Relaxed structures from a DFT study of the aqueous cleavage of the Ga-O bond of Ga(OH)2(H2O)-OGa(OH)2(H2O) (a cluster model of Ga2O3) by HF; 3 further explicit waters

They can include metastable forms and fragments. Learned potentials proposed many of the starting structures.

The reactants' complex (1 F, 2 Ga, 15 H and 10 O atoms, singlet), relaxed in B3LYP-D4 in a continuum of water:
28
pbc="F F F"
O -0.524 -2.674 0.195
Ga 0.859 -1.644 0.815
O 1.729 -2.3 2.277
O 2.018 -1.323 -0.663
O 0.254 0.146 1.151
Ga -0.212 1.519 -0.094
O -0.823 0.576 -1.627
O 1.356 2.41 -0.409
O -1.694 2.397 0.535
F 0.893 -0.751 -2.748
O -2.538 -1.154 -0.79
O -3.477 0.464 1.235
O 3.48 0.786 -0.223
H -0.765 -3.382 0.811
H 2.434 -1.702 2.571
H 1.544 -1.118 -1.575
H 2.654 -0.549 -0.504
H -1.548 -0.099 -1.364
H 1.3 3.034 -1.148
H -0.166 0.257 2.019
H -1.478 3.035 1.232
H -0.092 0.035 -2.141
H -1.878 -1.768 -0.375
H -2.944 -0.655 -0.04
H -4.379 0.786 1.086
H -2.886 1.234 1.027
H 4.127 0.978 -0.918
H 2.755 1.462 -0.336

The products' complex (1 F, 2 Ga, 15 H and 10 O atoms, singlet), relaxed in B3LYP-D4 in a continuum of water:
28
pbc="F F F"
O 0.822 -1.687 3.153
Ga -0.075 -1.169 1.64
O 0.771 -1.563 0.02
O -1.809 -1.791 1.569
O -0.153 0.761 1.626
Ga -0.674 1.136 -2.055
O 1.047 1.643 -2.438
O -1.294 1.777 -0.438
O -0.777 -0.769 -1.87
F -1.841 1.491 -3.404
O 2.247 1.785 1.55
O 2.672 0.32 -0.659
O -3.001 -1.545 -0.797
H 1.741 -1.38 3.142
H 1.036 -2.493 -0.055
H -2.32 -1.596 2.369
H -0.622 1.173 0.814
H 1.285 1.469 -3.362
H -1.295 2.745 -0.387
H -0.118 -1.128 -1.172
H -1.691 -1.071 -1.533
H 2.159 0.817 -1.343
H 2.824 1.478 2.265
H 0.764 1.189 1.671
H 2.068 -0.42 -0.413
H 2.523 1.269 0.741
H -2.642 -1.617 0.134
H -3.648 -0.823 -0.769

An intermediate (1 F, 2 Ga, 15 H and 10 O atoms, singlet), relaxed in B3LYP-D4 in a continuum of water:
28
pbc="F F F"
O -2.126 2.287 -0.607
Ga -0.662 1.238 -0.892
O 0.592 1.625 -2.182
O -1.196 -0.539 -1.39
O 0.182 1.052 0.795
Ga -0.282 -0.168 2.17
O 0.589 -1.736 1.757
O -2.111 -0.338 2.3
O 0.804 -2.081 -0.907
F 0.417 0.586 3.679
O 2.805 1.187 0.641
O 2.59 -0.118 -1.74
O -3.164 -1.361 0.08
H -2.597 2.484 -1.431
H 0.902 2.542 -2.133
H -0.431 -1.209 -1.244
H -1.998 -0.879 -0.865
H 0.297 -2.491 2.289
H -2.538 0.487 2.578
H 1.185 1.146 0.743
H 0.788 -2.015 0.085
H 3.236 -0.189 -2.459
H 2.926 0.665 -0.19
H 3.199 0.647 1.344
H 1.907 0.546 -2.033
H 1.539 -1.493 -1.199
H -2.854 -0.963 0.944
H -3.996 -0.911 -0.132
